Crystal record: Hf2SnN (P63/mmc)

Hf2SnN was built from Ti2SnN (P63/mmc; itself a constructed crystal) by replacing Ti by Hf.

How was it computed?
We optimised the atoms and lattice with plane-wave r2SCAN in our DFT code, keeping the symmetry. For comparison we relaxed it with PBEsol (our DFT code).

Computing times, on virtual CPUs of a shared AMD EPYC server
Method | k-points | One run
r2SCAN (our DFT code) | 14×14×3 | 75 s on 1 CPU
PBEsol (our DFT code) | 14×14×3 | 46 s on 1 CPU
MS-B86bl (VASP) | 14×14×3 | not given
r2SCAN+SOC (our DFT code) | 14×14×3 | 1.7 min on 4 CPUs
HSE06 (our DFT code) | 11×11×3 | 47 s on 8 CPUs
HSE12s (our DFT code) | 11×11×3 | 51 s on 8 CPUs
One run is the wall time to compute the 8-atom cell from scratch, at fixed geometry with those k-points, plus any analysis of its bands, orbitals and charges, which differs between methods.

The resistivity is only the part that phonons cause in a perfect, ordered crystal, by the Boltzmann equation with harmonic phonons and no thermal expansion. In tests, half of 74 compounds measured 1.1 to 2 times r2SCAN's value, or 1.2 to 2.1 times PBEsol's, in part from their defects. A quarter measured more, carbides often several times as much, and a few about a third less than was computed. Spin-orbit coupling is left out, and can matter with Hf: in tests with Ta, W, Re, Ir and Pt, leaving it out put the resistivity 4 to 36% low. The mean over directions is the inverse of the mean conductivity, and is near a polycrystal's value.

What does the calculation predict?
Method | Formation energy (eV/atom) | Volume per atom (Å³) | Resistivity from phonons at 300 K (mean over directions), in μΩ cm | Bulk modulus (GPa)
r2SCAN | −1.092 | 16.61 | 18.1 | n/a
PBEsol | −1.153 | 16.30 | 15.2 | 162

It has no band gap in r2SCAN, and the states at the Fermi level are mainly Hf d. It has none in HSE06 or HSE12s either.

What is known of its stability?
At 0 K, r2SCAN finds no imaginary vibration in a supercell of 400 atoms.

Where are the atoms?
The crystal is hexagonal (P63/mmc). Its primitive cell in extended XYZ format, in Å:
8
Lattice="3.2516 0 0 -1.6258 2.816 0 0 0 14.5082" pbc="T T T"
N 0 0 0
N 0 0 7.254
Hf 0 1.877 8.503
Hf 1.626 0.939 6.006
Hf 1.626 0.939 1.249
Hf 0 1.877 13.26
Sn 0 1.877 3.627
Sn 1.626 0.939 10.881